Relaxed structures from a DFT study of Hf in place of Al at the 180° domain wall on (21-30) in wurtzite AlN

They can include metastable forms and reference structures, such as a clean host or a free molecule. Learned potentials proposed many of the starting structures, and made any amorphous part.

The defect with the wall at one place (Al161HfN162, charge +1), relaxed in r2SCAN+rVV10:
324
Lattice="14.9181 0 0 0 8.2116 0 -0.0002 2.931 27.5021" pbc="T T T"
N 2.641 0.24 0.374
N 7.612 0.24 0.374
N 12.586 0.241 0.375
Al 4.555 0.252 0.379
Al 9.526 0.252 0.379
Al 14.5 0.252 0.38
N 0.154 1.982 0.713
Al 2.069 1.97 0.715
N 5.125 1.983 0.713
Al 7.04 1.971 0.715
N 10.098 1.983 0.713
Al 12.012 1.97 0.715
N 2.638 5.527 1.396
Al 4.557 5.529 1.402
N 7.609 5.527 1.396
Al 9.528 5.529 1.402
N 12.582 5.527 1.396
Al 14.502 5.529 1.401
N 0.168 7.277 1.708
Al 2.054 7.271 1.699
N 5.14 7.278 1.71
Al 7.026 7.272 1.699
N 10.112 7.278 1.709
Al 11.998 7.272 1.699
N 2.651 2.59 2.387
Al 4.541 2.588 2.38
N 7.623 2.59 2.387
Al 9.513 2.588 2.379
N 12.596 2.59 2.386
Al 14.487 2.587 2.378
N 0.166 4.34 2.723
Al 2.057 4.345 2.716
N 5.138 4.341 2.727
Al 7.028 4.346 2.717
N 10.11 4.341 2.726
Al 12.001 4.346 2.715
N 2.647 7.865 3.399
Al 4.543 7.867 3.401
N 7.619 7.866 3.399
Al 9.515 7.868 3.4
N 12.592 7.866 3.398
Al 14.489 7.867 3.398
N 0.162 1.412 3.735
Al 2.059 1.411 3.734
N 5.133 1.413 3.739
Al 7.03 1.412 3.735
N 10.106 1.414 3.737
Al 12.003 1.411 3.733
N 2.648 4.93 4.417
Al 4.544 4.93 4.415
N 7.619 4.93 4.417
Al 9.515 4.931 4.413
N 12.593 4.931 4.413
Al 14.49 4.93 4.408
Al 2.061 6.69 4.747
Al 7.031 6.69 4.747
Al 12.005 6.691 4.745
N 0.162 6.689 4.751
N 5.133 6.69 4.755
N 10.106 6.69 4.753
N 2.648 1.998 5.43
Al 4.545 1.998 5.427
N 7.619 1.999 5.431
Al 9.516 1.998 5.424
N 12.593 1.999 5.429
Al 14.491 1.997 5.42
N 0.164 3.755 5.758
Al 2.061 3.756 5.761
N 5.133 3.756 5.771
Al 7.03 3.757 5.764
N 10.105 3.757 5.768
Al 12.001 3.758 5.756
N 2.646 7.276 6.45
Al 4.546 7.276 6.444
N 7.618 7.277 6.447
Al 9.516 7.277 6.441
N 12.594 7.278 6.446
Al 14.493 7.276 6.438
N 0.162 0.824 6.779
Al 2.059 0.825 6.773
N 5.132 0.825 6.786
Al 7.028 0.825 6.774
N 10.106 0.826 6.783
Al 12.001 0.825 6.771
Al 9.511 4.346 7.45
Al 14.489 4.343 7.432
N 2.649 4.339 7.463
Al 4.546 4.344 7.455
N 7.616 4.342 7.463
N 12.592 4.344 7.453
N 0.161 6.095 7.797
Al 2.06 6.096 7.79
N 5.13 6.102 7.805
Al 7.026 6.1 7.789
N 10.103 6.102 7.8
Al 11.998 6.1 7.783
N 2.655 1.414 8.475
Al 4.549 1.41 8.477
N 7.619 1.414 8.473
Al 9.507 1.411 8.469
N 12.595 1.418 8.475
Al 14.487 1.407 8.463
N 0.166 3.167 8.79
Al 2.059 3.167 8.811
N 5.139 3.168 8.816
Al 7.03 3.168 8.814
N 10.1 3.167 8.808
Al 11.983 3.171 8.789
N 2.657 6.679 9.497
Al 4.547 6.694 9.5
N 7.62 6.687 9.49
Al 9.502 6.697 9.487
N 12.596 6.693 9.486
Al 14.481 6.689 9.478
N 0.163 8.422 9.78
Al 2.085 8.43 9.782
N 5.124 8.443 9.814
Al 7.047 8.438 9.792
N 10.084 8.442 9.802
Al 11.999 8.438 9.782
Al 14.457 3.807 10.409
N 2.647 3.766 10.495
Al 4.573 3.79 10.48
N 7.616 3.767 10.493
Al 9.528 3.79 10.476
N 12.554 3.793 10.465
N 0.147 5.511 10.837
Al 2.073 5.496 10.82
N 5.134 5.519 10.838
Al 7.051 5.503 10.821
N 10.084 5.524 10.828
Al 11.991 5.524 10.809
Al 0.252 9.014 11.532
N 2.161 9.034 11.58
Al 5.25 9.046 11.585
N 7.16 9.038 11.58
Al 10.18 9.042 11.576
N 12.094 9.03 11.571
N 14.546 2.526 11.78
Al 2.79 2.536 11.894
N 4.68 2.568 11.92
Al 7.727 2.56 11.925
N 9.659 2.58 11.923
Al 12.614 2.556 11.86
N 2.161 6.115 12.608
Al 5.248 6.119 12.611
N 7.163 6.11 12.606
Al 10.179 6.121 12.603
N 12.103 6.128 12.591
Al 0.249 6.178 12.588
Al 2.767 7.861 12.909
N 4.65 7.867 12.922
Al 7.733 7.859 12.913
N 9.615 7.869 12.923
Al 12.681 7.873 12.908
N 14.578 7.909 12.921
Hf 0.189 3.179 13.589
N 2.227 3.172 13.596
Al 5.257 3.174 13.595
N 7.147 3.174 13.6
Al 10.233 3.175 13.597
N 12.18 3.178 13.597
N 4.664 4.933 13.94
Al 7.739 4.93 13.936
N 9.641 4.926 13.943
Al 2.792 4.966 13.939
Al 12.636 4.989 13.947
N 14.538 5.08 13.971
Al 0.268 8.404 14.647
N 2.161 8.449 14.614
Al 10.2 8.445 14.622
N 12.098 8.435 14.617
Al 5.257 8.45 14.62
N 7.149 8.453 14.614
Al 2.79 1.976 14.985
N 4.668 1.998 14.957
Al 7.738 2.001 14.958
N 9.646 2.006 14.954
Al 12.638 1.968 15.001
N 14.547 1.916 15.065
N 2.161 5.514 15.631
Al 5.255 5.517 15.642
N 7.148 5.515 15.631
Al 10.198 5.519 15.653
N 12.094 5.52 15.652
Al 0.27 5.551 15.694
Al 2.761 7.277 15.981
N 4.655 7.276 15.967
Al 7.725 7.279 15.977
N 9.62 7.28 15.976
Al 12.683 7.278 15.992
N 14.585 7.28 16.007
N 7.147 2.583 16.648
Al 0.268 2.571 16.727
N 2.16 2.58 16.65
Al 5.253 2.584 16.658
Al 10.198 2.587 16.669
N 12.096 2.585 16.672
Al 2.759 4.343 16.997
N 4.653 4.343 16.985
Al 7.725 4.345 16.998
N 9.62 4.345 16.997
Al 12.685 4.344 17.006
N 14.591 4.337 16.992
Al 0.264 7.868 17.7
N 2.162 7.863 17.666
Al 5.241 7.862 17.672
N 7.136 7.862 17.665
Al 10.205 7.864 17.679
N 12.104 7.865 17.676
Al 2.758 9.619 18.02
N 4.652 9.623 18.002
Al 7.723 9.621 18.014
N 9.619 9.622 18.012
Al 12.688 9.621 18.033
N 14.587 9.617 18.045
Al 0.263 4.929 18.703
N 2.16 4.928 18.68
Al 5.238 4.93 18.689
N 7.133 4.93 18.682
Al 10.207 4.931 18.696
N 12.107 4.931 18.69
Al 2.752 6.688 19.03
N 4.647 6.689 19.018
Al 7.722 6.689 19.028
N 9.62 6.69 19.024
Al 12.692 6.69 19.036
N 14.591 6.686 19.031
Al 0.264 10.208 19.733
N 2.161 10.208 19.702
Al 5.237 10.209 19.706
N 7.133 10.209 19.699
Al 10.204 10.209 19.712
N 12.102 10.21 19.712
Al 2.751 3.757 20.045
N 4.647 3.757 20.034
Al 7.721 3.757 20.043
N 9.618 3.757 20.04
N 14.591 3.756 20.044
Al 12.692 3.757 20.051
Al 0.262 7.275 20.731
N 2.16 7.276 20.714
Al 5.236 7.276 20.719
N 7.132 7.276 20.713
Al 10.206 7.277 20.724
N 12.104 7.277 20.72
Al 2.751 9.034 21.062
N 4.647 9.035 21.052
Al 7.72 9.035 21.06
N 9.617 9.035 21.057
Al 12.692 9.034 21.069
N 14.59 9.032 21.067
Al 0.262 4.343 21.742
N 2.159 4.343 21.729
Al 5.235 4.343 21.734
N 7.131 4.343 21.729
Al 10.206 4.343 21.738
N 12.104 4.344 21.734
Al 2.749 6.102 22.074
N 4.646 6.102 22.066
Al 7.72 6.102 22.073
N 9.618 6.102 22.07
Al 12.692 6.102 22.078
N 14.59 6.101 22.073
N 2.16 9.622 22.749
N 7.132 9.622 22.747
Al 0.261 9.621 22.762
Al 5.234 9.622 22.753
Al 10.204 9.622 22.756
N 12.103 9.623 22.754
Al 2.75 3.17 23.085
N 4.646 3.171 23.082
Al 7.721 3.171 23.085
N 9.617 3.171 23.085
Al 12.694 3.17 23.089
N 14.591 3.17 23.087
Al 0.262 6.689 23.768
N 2.159 6.687 23.761
Al 5.235 6.689 23.762
N 7.132 6.687 23.76
Al 10.206 6.689 23.765
N 12.104 6.687 23.764
Al 2.751 8.444 24.101
N 4.646 8.446 24.101
Al 7.722 8.444 24.1
N 9.618 8.446 24.103
Al 12.695 8.444 24.104
N 14.591 8.445 24.106
Al 0.264 3.755 24.786
N 2.155 3.76 24.774
Al 5.237 3.755 24.782
N 7.127 3.76 24.773
Al 10.209 3.755 24.784
N 12.1 3.76 24.776
Al 2.753 5.513 25.12
N 4.642 5.511 25.112
Al 7.724 5.513 25.119
N 9.614 5.511 25.113
Al 12.697 5.513 25.122
N 14.587 5.51 25.115
Al 0.268 9.04 25.804
N 2.154 9.034 25.792
Al 5.24 9.04 25.801
N 7.125 9.034 25.791
Al 10.211 9.04 25.802
N 12.097 9.034 25.794
Al 2.737 10.783 26.098
N 4.657 10.785 26.104
Al 7.708 10.783 26.098
N 9.628 10.785 26.105
Al 12.681 10.783 26.1
N 14.602 10.785 26.105
Al 0.253 6.13 26.786
N 2.168 6.118 26.787
Al 5.225 6.13 26.784
N 7.14 6.118 26.786
Al 10.197 6.13 26.785
N 12.112 6.118 26.788
Al 2.74 7.849 27.121
Al 7.711 7.849 27.121
Al 12.684 7.849 27.122
N 4.654 7.86 27.126
N 9.625 7.86 27.126
N 14.598 7.859 27.126

The defect with the wall at one place (Al161HfN162, charge +1), relaxed in r2SCAN+rVV10:
324
Lattice="14.9181 0 0 0 8.2116 0 -0.0002 2.931 27.5021" pbc="T T T"
N 2.642 0.241 0.373
N 7.613 0.241 0.374
N 12.586 0.241 0.375
Al 4.556 0.252 0.378
Al 9.527 0.252 0.379
Al 14.5 0.252 0.378
N 0.155 1.982 0.711
Al 2.07 1.97 0.714
N 5.127 1.983 0.713
Al 7.042 1.971 0.715
N 10.098 1.983 0.714
Al 12.013 1.97 0.715
N 2.64 5.528 1.394
Al 4.559 5.529 1.401
N 7.61 5.527 1.397
Al 9.529 5.529 1.403
N 12.583 5.528 1.396
Al 14.503 5.53 1.399
N 0.17 7.277 1.705
Al 2.056 7.272 1.696
N 5.142 7.278 1.708
Al 7.027 7.272 1.699
N 10.113 7.278 1.709
Al 11.999 7.272 1.697
N 2.654 2.59 2.385
Al 4.544 2.588 2.379
N 7.625 2.59 2.388
Al 9.514 2.588 2.381
N 12.598 2.59 2.386
Al 14.488 2.588 2.375
N 0.168 4.34 2.719
Al 2.06 4.346 2.713
N 5.141 4.341 2.726
Al 7.031 4.346 2.718
N 10.111 4.341 2.727
Al 12.002 4.346 2.715
N 2.65 7.867 3.396
Al 4.546 7.868 3.399
N 7.622 7.867 3.399
Al 9.517 7.868 3.4
N 12.594 7.867 3.396
Al 14.491 7.868 3.394
N 0.164 1.413 3.731
Al 2.062 1.412 3.732
N 5.137 1.414 3.739
Al 7.033 1.412 3.737
N 10.108 1.414 3.74
Al 12.005 1.412 3.733
N 2.653 4.931 4.412
Al 4.549 4.931 4.414
N 7.623 4.93 4.418
Al 9.518 4.931 4.416
N 12.595 4.931 4.413
Al 14.492 4.931 4.403
N 0.165 6.689 4.744
Al 2.064 6.69 4.741
Al 7.035 6.691 4.747
Al 12.007 6.691 4.742
N 5.137 6.69 4.752
N 10.109 6.69 4.752
N 2.653 1.999 5.428
Al 4.55 1.999 5.426
N 7.623 1.999 5.434
Al 9.519 1.999 5.427
N 12.596 2 5.428
Al 14.494 1.998 5.415
N 0.167 3.756 5.751
Al 2.065 3.758 5.756
N 5.139 3.757 5.771
Al 7.036 3.758 5.766
N 10.108 3.758 5.773
Al 12.004 3.758 5.757
N 2.652 7.277 6.441
Al 4.55 7.277 6.44
N 7.623 7.278 6.446
Al 9.519 7.277 6.44
N 12.597 7.278 6.441
Al 14.495 7.276 6.428
N 0.167 0.821 6.769
Al 2.065 0.823 6.771
N 5.137 0.824 6.785
Al 7.034 0.825 6.779
N 10.109 0.825 6.786
Al 12.006 0.825 6.772
Al 14.493 4.346 7.425
N 2.657 4.345 7.455
Al 4.555 4.345 7.458
N 7.622 4.345 7.468
Al 9.519 4.345 7.461
N 12.594 4.346 7.456
N 0.167 6.098 7.784
Al 2.065 6.102 7.783
N 5.138 6.105 7.801
Al 7.034 6.106 7.792
N 10.107 6.106 7.801
Al 12.002 6.105 7.782
Al 14.495 1.409 8.446
N 2.653 1.409 8.475
Al 4.553 1.411 8.471
N 7.622 1.409 8.479
Al 9.516 1.412 8.47
N 12.597 1.411 8.472
N 0.17 3.172 8.771
Al 2.067 3.168 8.788
N 5.138 3.17 8.821
Al 7.035 3.167 8.81
N 10.106 3.169 8.824
Al 11.998 3.168 8.792
N 2.659 6.688 9.487
Al 4.553 6.688 9.492
N 7.625 6.694 9.494
Al 9.513 6.692 9.49
N 12.598 6.694 9.483
Al 14.488 6.68 9.464
N 0.174 8.424 9.793
Al 2.067 8.439 9.816
N 5.142 8.445 9.833
Al 7.033 8.449 9.832
N 10.108 8.45 9.835
Al 11.993 8.446 9.813
Al 14.482 3.785 10.424
N 2.662 3.763 10.497
Al 4.554 3.767 10.511
N 7.631 3.754 10.516
Al 9.516 3.764 10.517
N 12.605 3.767 10.493
N 0.151 5.514 10.822
Al 2.079 5.51 10.807
N 5.129 5.511 10.831
Al 7.051 5.507 10.815
N 10.094 5.511 10.823
Al 12.009 5.515 10.802
Al 14.488 9.025 11.433
N 2.646 9.037 11.503
Al 4.569 9.056 11.502
N 7.616 9.057 11.509
Al 9.531 9.07 11.505
N 12.587 9.051 11.488
N 0.171 2.546 11.689
Al 2.111 2.558 11.792
Al 7.038 2.573 11.841
Al 12.028 2.573 11.808
N 5.118 2.584 11.854
N 10.132 2.591 11.862
N 2.16 6.111 12.599
Al 5.239 6.114 12.606
N 7.155 6.103 12.603
Al 10.188 6.127 12.592
N 12.103 6.129 12.585
Al 0.257 6.189 12.575
Al 2.754 7.837 12.945
N 4.663 7.847 12.945
Al 7.713 7.841 12.941
N 9.628 7.856 12.941
Al 12.673 7.859 12.937
N 14.599 7.906 12.938
Hf 0.066 3.173 13.605
N 2.148 3.173 13.61
Al 5.235 3.182 13.634
N 7.153 3.18 13.622
Al 10.23 3.183 13.632
N 12.261 3.176 13.614
Al 2.76 4.944 13.932
N 4.637 4.929 13.936
Al 7.743 4.923 13.929
N 9.648 4.927 13.938
Al 12.641 5.005 13.951
N 14.539 5.107 13.969
N 2.152 8.447 14.621
Al 10.197 8.441 14.618
N 12.088 8.434 14.623
Al 5.249 8.454 14.615
N 7.139 8.461 14.617
Al 0.267 8.395 14.652
Al 2.756 1.985 14.97
N 4.638 1.997 14.954
Al 7.738 2.005 14.95
N 9.648 2.004 14.955
Al 12.638 1.955 15.023
N 14.537 1.887 15.096
N 2.159 5.515 15.631
Al 5.245 5.519 15.636
N 7.142 5.517 15.623
Al 10.192 5.524 15.656
N 12.087 5.522 15.655
Al 0.27 5.551 15.695
Al 2.76 7.275 15.986
N 4.653 7.279 15.969
Al 7.716 7.279 15.979
N 9.613 7.283 15.978
Al 12.682 7.276 16.003
N 14.58 7.275 16.018
N 7.14 2.581 16.644
Al 0.266 2.565 16.737
N 2.155 2.579 16.654
Al 5.242 2.582 16.656
Al 10.192 2.587 16.678
N 12.086 2.584 16.682
Al 2.754 4.341 16.996
N 4.649 4.343 16.982
Al 7.715 4.345 16.993
N 9.612 4.346 16.995
Al 12.681 4.343 17.008
N 14.586 4.332 16.99
Al 0.261 7.866 17.706
N 2.159 7.862 17.669
Al 5.236 7.861 17.673
N 7.13 7.862 17.666
Al 10.198 7.864 17.681
N 12.097 7.866 17.68
Al 2.755 9.619 18.021
N 4.648 9.623 18.003
Al 7.715 9.621 18.013
N 9.611 9.621 18.014
Al 12.684 9.62 18.042
N 14.582 9.614 18.057
Al 0.259 4.928 18.703
N 2.156 4.927 18.679
Al 5.234 4.929 18.687
N 7.129 4.929 18.68
Al 10.201 4.931 18.697
N 12.101 4.93 18.691
Al 2.748 6.687 19.031
N 4.643 6.688 19.019
Al 7.717 6.689 19.028
N 9.615 6.689 19.026
Al 12.688 6.689 19.04
N 14.587 6.683 19.035
Al 0.262 10.207 19.739
N 2.159 10.208 19.704
Al 5.234 10.209 19.706
N 7.129 10.209 19.699
Al 10.199 10.209 19.715
N 12.096 10.21 19.717
Al 2.748 3.756 20.045
N 4.643 3.757 20.034
Al 7.717 3.757 20.042
N 9.614 3.757 20.04
N 14.587 3.755 20.045
Al 12.688 3.756 20.053
Al 0.259 7.274 20.733
N 2.157 7.275 20.716
Al 5.233 7.275 20.72
N 7.129 7.275 20.714
Al 10.202 7.276 20.726
N 12.1 7.277 20.722
Al 2.749 9.033 21.064
N 4.644 9.034 21.053
Al 7.716 9.035 21.06
N 9.613 9.034 21.059
Al 12.689 9.034 21.072
N 14.587 9.03 21.072
Al 0.259 4.343 21.743
N 2.157 4.343 21.729
Al 5.232 4.343 21.734
N 7.129 4.343 21.728
Al 10.203 4.343 21.739
N 12.101 4.344 21.736
Al 2.747 6.101 22.075
N 4.643 6.101 22.067
Al 7.718 6.102 22.073
N 9.615 6.101 22.071
Al 12.69 6.102 22.08
N 14.588 6.1 22.075
N 2.158 9.622 22.75
N 7.129 9.622 22.748
Al 0.26 9.62 22.765
Al 5.232 9.621 22.753
Al 10.202 9.622 22.757
N 12.101 9.623 22.756
Al 2.749 3.17 23.085
N 4.644 3.17 23.081
Al 7.719 3.17 23.084
N 9.615 3.17 23.085
Al 12.692 3.17 23.09
N 14.589 3.169 23.087
Al 0.261 6.688 23.769
N 2.158 6.686 23.762
Al 5.234 6.688 23.763
N 7.13 6.686 23.761
Al 10.205 6.689 23.766
N 12.102 6.687 23.765
Al 2.75 8.444 24.101
N 4.646 8.446 24.101
Al 7.721 8.444 24.1
N 9.616 8.445 24.104
Al 12.693 8.444 24.105
N 14.59 8.444 24.108
Al 0.263 3.755 24.785
N 2.155 3.76 24.774
Al 5.236 3.755 24.781
N 7.127 3.76 24.773
Al 10.207 3.755 24.784
N 12.098 3.76 24.777
Al 2.752 5.513 25.12
N 4.642 5.511 25.112
Al 7.724 5.513 25.12
N 9.613 5.511 25.114
Al 12.696 5.512 25.123
N 14.586 5.51 25.115
Al 0.267 9.04 25.804
N 2.154 9.034 25.792
Al 5.24 9.04 25.8
N 7.126 9.034 25.791
Al 10.211 9.04 25.803
N 12.096 9.034 25.794
Al 2.738 10.783 26.097
N 4.657 10.785 26.103
Al 7.708 10.783 26.098
N 9.628 10.785 26.105
Al 12.681 10.783 26.099
N 14.601 10.784 26.104
Al 0.253 6.13 26.785
N 2.168 6.118 26.786
Al 5.226 6.13 26.784
N 7.14 6.118 26.787
Al 10.196 6.13 26.786
N 12.111 6.118 26.788
Al 2.741 7.849 27.12
Al 7.711 7.849 27.122
Al 12.683 7.848 27.122
N 4.655 7.86 27.125
N 9.625 7.86 27.127
N 14.598 7.859 27.125

The defect with the wall at one place (Al161HfN162, charge +1), relaxed in r2SCAN+rVV10:
324
Lattice="14.9181 0 0 0 8.2116 0 -0.0002 2.931 27.5021" pbc="T T T"
N 2.642 0.241 0.373
N 7.613 0.241 0.375
N 12.586 0.241 0.375
Al 4.556 0.252 0.378
Al 9.527 0.252 0.379
Al 14.5 0.252 0.378
N 0.155 1.982 0.711
Al 2.07 1.97 0.714
N 5.127 1.983 0.713
Al 7.042 1.971 0.716
N 10.098 1.983 0.714
Al 12.013 1.97 0.715
N 2.64 5.528 1.394
Al 4.559 5.529 1.401
N 7.61 5.527 1.397
Al 9.529 5.529 1.402
N 12.583 5.528 1.395
Al 14.503 5.53 1.398
N 0.17 7.278 1.706
Al 2.056 7.272 1.697
N 5.142 7.278 1.709
Al 7.027 7.273 1.7
N 10.113 7.278 1.71
Al 11.999 7.272 1.697
N 2.654 2.59 2.385
Al 4.544 2.588 2.38
N 7.625 2.59 2.388
Al 9.514 2.588 2.381
N 12.598 2.591 2.386
Al 14.488 2.588 2.375
N 0.168 4.34 2.718
Al 2.059 4.346 2.713
N 5.14 4.341 2.725
Al 7.031 4.346 2.718
N 10.111 4.341 2.727
Al 12.002 4.346 2.714
N 2.65 7.867 3.396
Al 4.546 7.868 3.4
N 7.621 7.867 3.4
Al 9.517 7.869 3.4
N 12.594 7.867 3.396
Al 14.491 7.868 3.394
N 0.164 1.413 3.731
Al 2.062 1.412 3.733
N 5.136 1.414 3.739
Al 7.033 1.412 3.737
N 10.108 1.415 3.74
Al 12.005 1.412 3.733
N 2.652 4.932 4.411
Al 4.548 4.931 4.414
N 7.622 4.931 4.418
Al 9.517 4.931 4.415
N 12.595 4.932 4.412
Al 14.491 4.932 4.402
N 0.165 6.689 4.744
Al 2.064 6.691 4.743
Al 7.035 6.692 4.748
Al 12.006 6.692 4.742
N 5.137 6.691 4.753
N 10.108 6.691 4.753
N 2.652 1.999 5.429
Al 4.549 1.999 5.426
N 7.622 1.999 5.434
Al 9.519 1.999 5.427
N 12.596 2 5.428
Al 14.494 1.998 5.415
N 0.167 3.756 5.749
Al 2.065 3.759 5.754
N 5.139 3.758 5.769
Al 7.035 3.759 5.765
N 10.107 3.758 5.771
Al 12.003 3.759 5.755
N 2.652 7.278 6.443
Al 4.55 7.278 6.441
N 7.622 7.278 6.448
Al 9.518 7.279 6.44
N 12.596 7.279 6.441
Al 14.494 7.277 6.429
N 0.166 0.823 6.771
Al 2.065 0.825 6.773
N 5.136 0.826 6.787
Al 7.033 0.826 6.781
N 10.109 0.826 6.787
Al 12.006 0.826 6.772
Al 14.491 4.346 7.421
N 2.656 4.346 7.452
Al 4.553 4.345 7.455
N 7.622 4.346 7.465
Al 9.517 4.346 7.457
N 12.594 4.347 7.452
N 0.167 6.097 7.784
Al 2.067 6.101 7.786
N 5.137 6.104 7.802
Al 7.034 6.105 7.796
N 10.107 6.106 7.801
Al 12.002 6.105 7.782
N 2.652 1.413 8.477
Al 4.553 1.412 8.475
N 7.62 1.412 8.482
Al 9.517 1.413 8.473
N 12.597 1.414 8.474
Al 14.496 1.41 8.45
N 0.169 3.177 8.769
Al 2.067 3.175 8.788
N 5.138 3.174 8.818
Al 7.035 3.173 8.81
N 10.106 3.173 8.82
Al 11.998 3.173 8.79
N 2.652 6.683 9.491
Al 4.553 6.689 9.488
N 7.619 6.689 9.498
Al 9.513 6.694 9.485
N 12.595 6.69 9.482
Al 14.49 6.683 9.458
N 0.169 8.428 9.798
Al 2.068 8.439 9.81
N 5.135 8.449 9.838
Al 7.032 8.448 9.826
Al 11.996 8.446 9.808
N 10.104 8.453 9.838
Al 14.483 3.781 10.421
N 2.658 3.771 10.494
Al 4.555 3.762 10.506
N 7.628 3.759 10.514
Al 9.518 3.759 10.511
N 12.601 3.771 10.489
Al 2.059 5.522 10.847
N 10.107 5.516 10.843
Al 11.989 5.523 10.826
N 0.158 5.519 10.851
N 5.142 5.516 10.854
Al 7.035 5.516 10.854
N 2.661 9.024 11.522
Al 4.554 9.035 11.533
N 7.627 9.041 11.528
N 12.602 9.036 11.511
Al 14.48 9.006 11.463
Al 9.511 9.05 11.531
N 0.169 2.542 11.682
Al 2.116 2.562 11.783
N 5.113 2.579 11.848
Al 7.038 2.575 11.832
Al 12.029 2.575 11.798
N 10.127 2.585 11.853
N 2.633 6.117 12.53
Al 4.559 6.13 12.522
N 7.625 6.115 12.53
Al 9.534 6.137 12.513
N 12.559 6.142 12.502
Al 14.464 6.202 12.489
Al 11.992 7.873 12.849
N 0.15 7.91 12.86
Al 2.073 7.855 12.86
N 5.133 7.86 12.87
Al 7.052 7.85 12.861
N 10.089 7.873 12.864
Hf 0.074 3.176 13.599
N 2.151 3.165 13.604
Al 5.237 3.184 13.626
N 7.151 3.173 13.615
Al 10.234 3.184 13.621
N 12.252 3.173 13.606
Al 2.751 4.918 13.969
N 4.65 4.912 13.959
Al 7.733 4.9 13.959
N 9.673 4.917 13.952
Al 12.617 4.987 13.97
N 14.556 5.089 13.995
N 2.162 8.448 14.647
N 12.101 8.435 14.643
Al 5.237 8.46 14.65
N 7.158 8.463 14.639
Al 0.252 8.4 14.684
Al 10.179 8.45 14.651
Al 7.742 1.998 14.945
Al 2.761 1.975 14.967
N 4.638 1.998 14.952
N 9.646 2.009 14.952
Al 12.641 1.951 15.016
N 14.535 1.892 15.093
N 2.155 5.516 15.64
Al 5.249 5.517 15.631
N 7.141 5.518 15.626
Al 0.272 5.549 15.698
Al 10.196 5.523 15.652
N 12.085 5.526 15.659
Al 2.762 7.275 15.983
N 4.65 7.272 15.971
Al 7.719 7.279 15.975
N 9.609 7.276 15.981
Al 12.684 7.278 15.999
N 14.577 7.269 16.025
N 7.142 2.583 16.64
Al 0.268 2.568 16.737
N 2.158 2.58 16.651
Al 5.245 2.586 16.655
Al 10.194 2.591 16.676
N 12.088 2.586 16.677
Al 2.757 4.339 17.002
N 4.652 4.344 16.985
Al 7.717 4.344 16.997
N 9.613 4.348 16.996
Al 12.683 4.342 17.011
N 14.587 4.332 16.996
Al 0.264 7.865 17.711
N 2.161 7.86 17.671
Al 5.238 7.859 17.676
N 7.131 7.859 17.666
Al 10.2 7.863 17.684
N 12.098 7.865 17.681
Al 2.755 9.618 18.018
N 4.65 9.622 18
Al 7.715 9.62 18.01
N 9.612 9.621 18.01
Al 12.684 9.619 18.038
N 14.584 9.614 18.055
Al 0.26 4.927 18.707
N 2.157 4.927 18.683
Al 5.235 4.929 18.689
N 7.13 4.929 18.681
Al 10.202 4.931 18.697
N 12.102 4.93 18.692
Al 2.749 6.687 19.033
N 4.644 6.688 19.021
Al 7.718 6.689 19.029
N 9.615 6.689 19.027
Al 12.688 6.689 19.04
N 14.588 6.682 19.038
Al 0.263 10.206 19.739
N 2.16 10.207 19.703
Al 5.234 10.208 19.705
N 7.13 10.208 19.697
Al 10.2 10.209 19.713
N 12.097 10.21 19.715
Al 2.749 3.755 20.046
N 4.645 3.756 20.034
Al 7.718 3.756 20.042
N 9.615 3.756 20.04
N 14.588 3.754 20.047
Al 12.689 3.756 20.053
Al 0.26 7.273 20.735
N 2.158 7.275 20.717
Al 5.234 7.274 20.721
N 7.13 7.275 20.715
Al 10.203 7.276 20.726
N 12.101 7.276 20.723
Al 2.749 9.033 21.063
N 4.645 9.034 21.052
Al 7.717 9.034 21.059
N 9.614 9.034 21.058
Al 12.689 9.034 21.071
N 14.588 9.03 21.071
Al 0.26 4.343 21.744
N 2.158 4.343 21.73
Al 5.233 4.342 21.734
N 7.13 4.343 21.728
Al 10.203 4.343 21.739
N 12.101 4.344 21.736
Al 2.748 6.101 22.076
N 4.644 6.101 22.067
Al 7.719 6.101 22.073
N 9.616 6.101 22.071
Al 12.69 6.101 22.08
N 14.588 6.099 22.076
N 2.159 9.621 22.75
N 7.13 9.622 22.747
Al 0.26 9.62 22.765
Al 5.233 9.621 22.752
Al 10.203 9.621 22.756
N 12.101 9.622 22.755
Al 2.749 3.17 23.086
N 4.645 3.17 23.082
Al 7.72 3.17 23.084
N 9.616 3.17 23.085
Al 12.692 3.17 23.09
N 14.589 3.169 23.088
Al 0.261 6.688 23.769
N 2.159 6.686 23.762
Al 5.234 6.688 23.763
N 7.131 6.686 23.761
Al 10.205 6.689 23.766
N 12.102 6.687 23.766
Al 2.751 8.443 24.101
N 4.646 8.445 24.101
Al 7.721 8.444 24.1
N 9.617 8.445 24.103
Al 12.694 8.444 24.105
N 14.59 8.444 24.108
Al 0.264 3.755 24.786
N 2.155 3.76 24.774
Al 5.237 3.755 24.782
N 7.127 3.76 24.773
Al 10.208 3.755 24.784
N 12.099 3.76 24.777
Al 2.753 5.512 25.12
N 4.642 5.51 25.112
Al 7.724 5.513 25.12
N 9.614 5.511 25.114
Al 12.696 5.512 25.123
N 14.587 5.51 25.116
Al 0.268 9.04 25.804
N 2.154 9.034 25.792
Al 5.24 9.04 25.8
N 7.126 9.034 25.791
Al 10.211 9.04 25.802
N 12.097 9.035 25.794
Al 2.738 10.783 26.098
N 4.657 10.785 26.103
Al 7.708 10.783 26.098
N 9.628 10.785 26.105
Al 12.681 10.783 26.099
N 14.601 10.784 26.105
Al 0.254 6.13 26.785
N 2.168 6.118 26.786
Al 5.226 6.13 26.784
N 7.141 6.118 26.787
Al 10.197 6.13 26.786
N 12.111 6.118 26.788
Al 2.741 7.849 27.12
Al 7.711 7.849 27.121
Al 12.683 7.848 27.121
N 4.655 7.86 27.125
N 9.625 7.86 27.127
N 14.598 7.859 27.125
